Relaxed crystal structures

Rb2CaHf8N12 (C2/m), relaxed in r2SCAN:
{"group": "C2/m", "cell": {"a": 5.671, "b": 9.816, "c": 12.277, "beta": 98.47}, "sites": [["Ca", "2a", 0, 0, 0], ["Hf", "4g", 0, 0.3327, 0], ["N", "4i", 0.3919, 0, 0.1059], ["N", "8j", 0.3546, 0.3208, 0.105], ["Hf", "4i", 0.7351, 0, 0.2297], ["Hf", "8j", 0.7444, 0.3321, 0.2294], ["N", "4i", 0.0929, 0, 0.2962], ["N", "8j", 0.0995, 0.3318, 0.304], ["Rb", "4h", 0, 0.1656, 0.5]]}

Rb2CaHf11N16 (C2/m), relaxed in r2SCAN:
{"group": "C2/m", "cell": {"a": 11.278, "b": 6.555, "c": 12.379, "beta": 99.33}, "sites": [["Ca", "2a", 0, 0, 0], ["Hf", "2b", 0, 0.5, 0], ["Hf", "4e", 0.25, 0.25, 0], ["N", "4i", 0.1949, 0, 0.1031], ["N", "4i", 0.6846, 0, 0.1004], ["N", "8j", 0.4301, 0.2346, 0.1026], ["Hf", "4i", 0.3723, 0, 0.2261], ["Hf", "4i", 0.872, 0, 0.2269], ["Hf", "8j", 0.6245, 0.2491, 0.2311], ["N", "4i", 0.0512, 0, 0.2965], ["N", "4i", 0.5536, 0, 0.3], ["N", "8j", 0.3031, 0.2531, 0.2971], ["Rb", "4h", 0, 0.2498, 0.5]]}

Cs2CaHf11N16 (P-3m1), no spin, relaxed in r2SCAN:
{"group": "P-3m1", "cell": {"a": 6.535, "c": 12.663}, "sites": [["Ca", "1a", 0, 0, 0], ["Hf", "3e", 0.5, 0, 0], ["N", "6i", 0.177, 0.823, 0.0994], ["N", "2d", "1/3", "2/3", 0.9036], ["Hf", "6i", 0.8332, 0.1668, 0.2214], ["Hf", "2d", "1/3", "2/3", 0.2183], ["N", "2c", 0, 0, 0.283], ["N", "6i", 0.5017, 0.4983, 0.2883], ["Cs", "2d", "1/3", "2/3", 0.5038]]}

Rb2CaHf11N16 (P-3m1), relaxed in r2SCAN:
{"group": "P-3m1", "cell": {"a": 6.531, "c": 12.309}, "sites": [["Ca", "1a", 0, 0, 0], ["Hf", "3e", 0.5, 0, 0], ["N", "6i", 0.1771, 0.8229, 0.1022], ["N", "2d", "1/3", "2/3", 0.9006], ["Hf", "6i", 0.8332, 0.1668, 0.2279], ["Hf", "2d", "1/3", "2/3", 0.2244], ["N", "2c", 0, 0, 0.2906], ["N", "6i", 0.5016, 0.4984, 0.2971], ["Rb", "2d", "1/3", "2/3", 0.5042]]}

Rb2CaHf11N16 (P21/c), relaxed in r2SCAN:
{"group": "P2_1/c", "cell": {"a": 12.341, "b": 6.528, "c": 11.302, "beta": 91.33}, "sites": [["Rb", "4e", 0.4954, 0.247, 0.6075], ["Ca", "2a", 0, 0, 0], ["Hf", "2c", 0, 0, 0.5], ["Hf", "4e", 0.0011, 0.2495, 0.75], ["Hf", "4e", 0.2243, 0.7497, 0.9235], ["Hf", "4e", 0.226, 0.5011, 0.1727], ["Hf", "4e", 0.227, 0.5008, 0.6732], ["Hf", "4e", 0.2286, 0.2489, 0.4214], ["N", "4e", 0.0989, 0.0007, 0.336], ["N", "4e", 0.102, 0.0002, 0.826], ["N", "4e", 0.102, 0.2347, 0.5912], ["N", "4e", 0.1023, 0.735, 0.0904], ["N", "4e", 0.2932, 0, 0.0075], ["N", "4e", 0.2936, 0.7471, 0.76], ["N", "4e", 0.2961, 0.2472, 0.2572], ["N", "4e", 0.2963, 0.5006, 0.0056]]}

Rb2CaHf11N16 (P2/m), relaxed in r2SCAN:
{"group": "P2/m", "cell": {"a": 5.679, "b": 3.256, "c": 22.671, "beta": 93.58}, "sites": [["Hf", "1a", 0, 0, 0], ["Ca", "1e", 0.5, 0.5, 0], ["N", "2m", 0.7367, 0, 0.0666], ["N", "2n", 0.1472, 0.5, 0.0538], ["Hf", "2n", 0.8948, 0.5, 0.1107], ["N", "2m", 0.077, 0, 0.1851], ["N", "2n", 0.6056, 0.5, 0.1919], ["Hf", "2m", 0.7685, 0, 0.2341], ["Hf", "2n", 0.2793, 0.5, 0.2265], ["N", "2m", 0.4427, 0, 0.2914], ["N", "2n", 0.9529, 0.5, 0.2947], ["Hf", "2m", 0.1305, 0, 0.355], ["Hf", "2n", 0.6294, 0.5, 0.3565], ["N", "2m", 0.8061, 0, 0.398], ["N", "2n", 0.3097, 0.5, 0.3983], ["Rb", "1g", 0.5, 0, 0.5], ["Rb", "1f", 0, 0.5, 0.5]]}
